Relaxed structures: Fm-3m Al(110) on C2/c ZrMo2O8(001)

4 cells of Al(110) on 1 of ZrMo2O8(001), with [1-11] along [1-10]; the film is strained by +2.0% and −1.3% in the plane and +0.1% along its normal. The learned potential PET-MAD placed the film on the substrate, for up to three pairs of terminations. DFT then relaxed up to 6 Å on each side of the interface, with the rest of the substrate held and the rest of the film rigid, and the same atoms of each slab alone.

The interface (Al36Mo12O48Zr6), relaxed in r2SCAN+rVV10:
102
Lattice="6.9537 0 0 2.5202 6.481 0 0 0 44.8" pbc="T T F"
O 4.474 0.001 6.934
O 7.08 1.477 7.103
O 8.525 4.081 7.72
O 5.857 3.843 7.886
O 4.037 5.753 7.905
Mo 7.239 2.905 8.202
Zr 8.943 6.142 8.171
Mo 5.728 6.415 8.181
O 2.803 1.538 8.559
O 6.605 1.325 9.42
O 7.09 5.941 9.373
O 7.4 3.368 10.154
O 2.419 5.29 10.192
O 3.978 3.043 10.79
O 5.205 5.462 10.98
Mo 6.64 1.821 11.311
Mo 3.69 4.602 11.348
Zr 7.308 5.13 11.342
O 5.271 0.741 11.608
O 0.993 0.944 11.909
O 6.466 3.333 12.398
O 2.004 4.552 12.51
O 4.188 4.441 13.286
O 6.68 5.66 13.399
O 2.688 1.522 13.948
O 5.378 1.754 14.219
Mo 2.485 4.364 14.426
Mo 4.015 0.654 14.524
Zr 5.841 3.804 14.475
O 7.919 3.492 14.731
O 9.11 5.916 15.002
O 3.807 3.694 15.552
O 5.846 5.575 15.665
O 4.014 1.17 16.44
O 6.053 3.051 16.553
O 0.75 0.829 17.102
O 1.94 3.253 17.374
Zr 4.019 2.941 17.629
Mo 5.845 6.091 17.58
Mo 7.375 2.381 17.678
O 4.482 4.991 17.885
O 7.172 5.223 18.156
O 3.18 1.085 18.706
O 5.671 2.304 18.819
O 0.902 2.193 19.594
O 3.394 3.412 19.707
O 8.878 5.707 20.358
Mo 6.139 2.135 20.715
O 4.64 5.993 20.697
Zr 2.576 1.548 20.756
Mo 3.266 4.841 20.888
O 4.627 1.248 21.111
O 5.85 3.662 21.371
O 7.502 1.438 21.822
O 2.67 3.235 22.027
O 3.135 5.324 22.886
O 2.788 0.777 23.353
Zr 0.642 0.759 23.775
Mo 2.724 3.725 23.945
O 5.689 0.775 24.211
O 7.954 2.765 24.292
Mo 3.953 0.238 24.65
O 4.154 3.061 24.732
O 6.293 4.95 24.917
O 1.89 4.627 25.582
O 1.12 0.23 25.746
Al 7.288 3.682 25.704
Al 4.698 2.561 26.468
Al 2.49 0.885 26.744
Al 2.608 5.704 26.785
Al 7.03 1.999 27.94
Al 4.81 0.171 28.007
Al 2.588 3.242 28.123
Al 5.011 4.855 28.097
Al 7.31 4.229 29.443
Al 2.699 5.819 29.44
Al 2.484 0.883 29.485
Al 4.875 2.52 29.498
Al 4.837 0.126 30.858
Al 7.206 1.749 30.854
Al 2.623 3.359 30.876
Al 4.984 4.968 30.871
Al 2.551 0.937 32.283
Al 4.92 2.557 32.283
Al 7.288 4.177 32.283
Al 2.703 5.798 32.283
Al 4.844 0.125 33.715
Al 7.213 1.745 33.715
Al 2.627 3.365 33.715
Al 4.996 4.986 33.715
Al 2.552 0.934 35.089
Al 4.92 2.554 35.089
Al 7.289 4.175 35.089
Al 2.704 5.795 35.089
Al 4.84 0.121 36.552
Al 7.209 1.741 36.552
Al 2.624 3.361 36.552
Al 4.992 4.982 36.552
Al 2.549 0.93 37.867
Al 4.918 2.55 37.867
Al 7.286 4.17 37.867
Al 2.701 5.791 37.867

The strained slab of Fm-3m Al(110) alone (Al36), relaxed in r2SCAN+rVV10:
36
Lattice="6.9537 0 0 2.5202 6.481 0 0 0 25.6" pbc="T T F"
Al 2.556 0.892 7.178
Al 4.924 2.512 7.178
Al 7.293 4.133 7.178
Al 2.707 5.753 7.178
Al 4.849 0.083 8.535
Al 7.217 1.703 8.535
Al 2.632 3.323 8.535
Al 5 4.943 8.535
Al 2.556 0.893 9.962
Al 4.924 2.514 9.962
Al 7.293 4.134 9.962
Al 2.708 5.754 9.962
Al 4.849 0.084 11.358
Al 7.217 1.704 11.358
Al 2.632 3.325 11.358
Al 5 4.945 11.358
Al 2.557 0.895 12.796
Al 4.925 2.516 12.796
Al 7.294 4.136 12.796
Al 2.709 5.756 12.796
Al 4.849 0.084 14.227
Al 7.218 1.704 14.227
Al 2.633 3.324 14.227
Al 5.001 4.944 14.227
Al 2.557 0.893 15.601
Al 4.926 2.513 15.601
Al 7.294 4.133 15.601
Al 2.709 5.753 15.601
Al 4.846 0.08 17.064
Al 7.214 1.7 17.064
Al 2.629 3.32 17.064
Al 4.997 4.94 17.064
Al 2.554 0.889 18.38
Al 4.923 2.509 18.38
Al 7.291 4.129 18.38
Al 2.706 5.749 18.38
